Relaxed crystal structures

Ba4Ir (I41/amd), relaxed in r2SCAN+rVV10:
{"group": "I4_1/amd", "origin": 2, "cell": {"a": 9.888, "c": 9.58}, "sites": [["Ba", "16h", 0, 0.0455, 0.1912], ["Ir", "4a", 0, 0.75, 0.125]]}

CaN4 (I41/amd), relaxed in r2SCAN+rVV10:
{"group": "I4_1/amd", "origin": 2, "cell": {"a": 5.849, "c": 8.738}, "sites": [["Ca", "4a", 0, 0.75, 0.125], ["N", "16h", 0, 0.1516, 0.1608]]}

LiN4 (I41/amd), relaxed in r2SCAN+rVV10:
{"group": "I4_1/amd", "origin": 2, "cell": {"a": 5.169, "c": 8.846}, "sites": [["Li", "4a", 0, 0.75, 0.125], ["N", "16h", 0, 0.1409, 0.1753]]}

SrN4 (I41/amd), relaxed in r2SCAN+rVV10:
{"group": "I4_1/amd", "origin": 2, "cell": {"a": 6.203, "c": 9.531}, "sites": [["Sr", "4a", 0, 0.75, 0.125], ["N", "16h", 0, 0.1572, 0.1537]]}

BaN4 (I41/amd), relaxed in r2SCAN+rVV10:
{"group": "I4_1/amd", "origin": 2, "cell": {"a": 6.627, "c": 10.988}, "sites": [["Ba", "4a", 0, 0.75, 0.125], ["N", "16h", 0, 0.1634, 0.1347]]}

NaN4 (I41/amd), relaxed in r2SCAN+rVV10:
{"group": "I4_1/amd", "origin": 2, "cell": {"a": 5.732, "c": 8.521}, "sites": [["Na", "4a", 0, 0.75, 0.125], ["N", "16h", 0, 0.1516, 0.1878]]}

Ca(O2)2 (I41/amd), relaxed in r2SCAN+rVV10:
{"group": "I4_1/amd", "origin": 2, "cell": {"a": 4.363, "c": 13.308}, "sites": [["Ca", "4a", 0, 0.75, 0.125], ["O", "16h", 0, 0.9048, 0.3063]]}

MnN4 (I41/amd), relaxed in r2SCAN:
{"group": "I4_1/amd", "origin": 2, "cell": {"a": 4.68, "c": 13.033}, "sites": [["Mn", "4a", 0, 0.75, 0.125], ["N", "16h", 0, 0.1276, 0.1833]]}

ThCl4 (I41/amd), relaxed in r2SCAN:
{"group": "I4_1/amd", "origin": 2, "cell": {"a": 8.541, "c": 7.6}, "sites": [["Th", "4a", 0, 0.75, 0.125], ["Cl", "16h", 0, 0.0631, 0.1982]]}

LaN4 (I41/amd), relaxed in r2SCAN+rVV10:
{"group": "I4_1/amd", "origin": 2, "cell": {"a": 6.175, "c": 9.965}, "sites": [["La", "4a", 0, 0.75, 0.125], ["N", "16h", 0, 0.1554, 0.135]]}

CaN4 (I41/amd), relaxed in PBEsol:
{"group": "I4_1/amd", "origin": 2, "cell": {"a": 5.851, "c": 9.195}, "sites": [["Ca", "4a", 0, 0.75, 0.125], ["N", "16h", 0, 0.1513, 0.1463]]}
